Relaxed structures: Na2CaOF2

A uniaxial stress strained Na2CaOF2 along [001]. Positive strain is tensile. Indices refer to the conventional cell of the ordered crystal (P4/mmm). The atoms and the rest of the lattice relaxed, so that the only stress is the imposed one.

Na2CaOF2 (P4/mmm), -0.5% uniaxial strain along [001], relaxed in PBE (ABINIT):
{"group": "P4/mmm", "cell": {"a": 4.716, "c": 4.572}, "sites": [["Ca", "1d", 0.5, 0.5, 0.5], ["F", "2e", 0, 0.5, 0.5], ["Na", "2f", 0, 0.5, 0], ["O", "1c", 0.5, 0.5, 0]]}

Na2CaOF2 (P4/mmm), +0.5% uniaxial strain along [001], relaxed in PBE (ABINIT):
{"group": "P4/mmm", "cell": {"a": 4.703, "c": 4.618}, "sites": [["Ca", "1d", 0.5, 0.5, 0.5], ["F", "2e", 0, 0.5, 0.5], ["Na", "2f", 0, 0.5, 0], ["O", "1c", 0.5, 0.5, 0]]}

Na2CaOF2 (P4/mmm), +1% uniaxial strain along [001], relaxed in PBE (ABINIT):
{"group": "P4/mmm", "cell": {"a": 4.697, "c": 4.641}, "sites": [["Ca", "1d", 0.5, 0.5, 0.5], ["F", "2e", 0, 0.5, 0.5], ["Na", "2f", 0, 0.5, 0], ["O", "1c", 0.5, 0.5, 0]]}

Na2CaOF2 (P4/mmm), +1% uniaxial strain along [001], other dimensions held, relaxed in PBE (ABINIT):
{"group": "P4/mmm", "cell": {"a": 4.709, "c": 4.641}, "sites": [["Ca", "1d", 0.5, 0.5, 0.5], ["F", "2e", 0, 0.5, 0.5], ["Na", "2f", 0, 0.5, 0], ["O", "1c", 0.5, 0.5, 0]]}
